Relaxed structures from a DFT study of a free-standing 0.71 nm thick (110) film of Al (Fm-3m); 5 atomic layers

They can include metastable forms, forms that only their symmetry keeps from distorting, and reference structures, such as a clean host or a free molecule. Many lattices were held, and may come from another functional.

A film (5 Al atoms), relaxed in PBEsol:
5
Lattice="2.8202 0 0 0 3.9884 0 0 0 20.6" pbc="T T F"
Al 0 0 7.541
Al 1.41 1.994 8.882
Al 0 0 10.3
Al 1.41 1.994 11.718
Al 0 0 13.059

A film (5 Al atoms), relaxed in r2SCAN:
5
Lattice="2.8202 0 0 0 3.9884 0 0 0 20.6" pbc="T T F"
Al 0 0 7.584
Al 1.41 1.994 8.902
Al 0 0 10.3
Al 1.41 1.994 11.698
Al 0 0 13.016
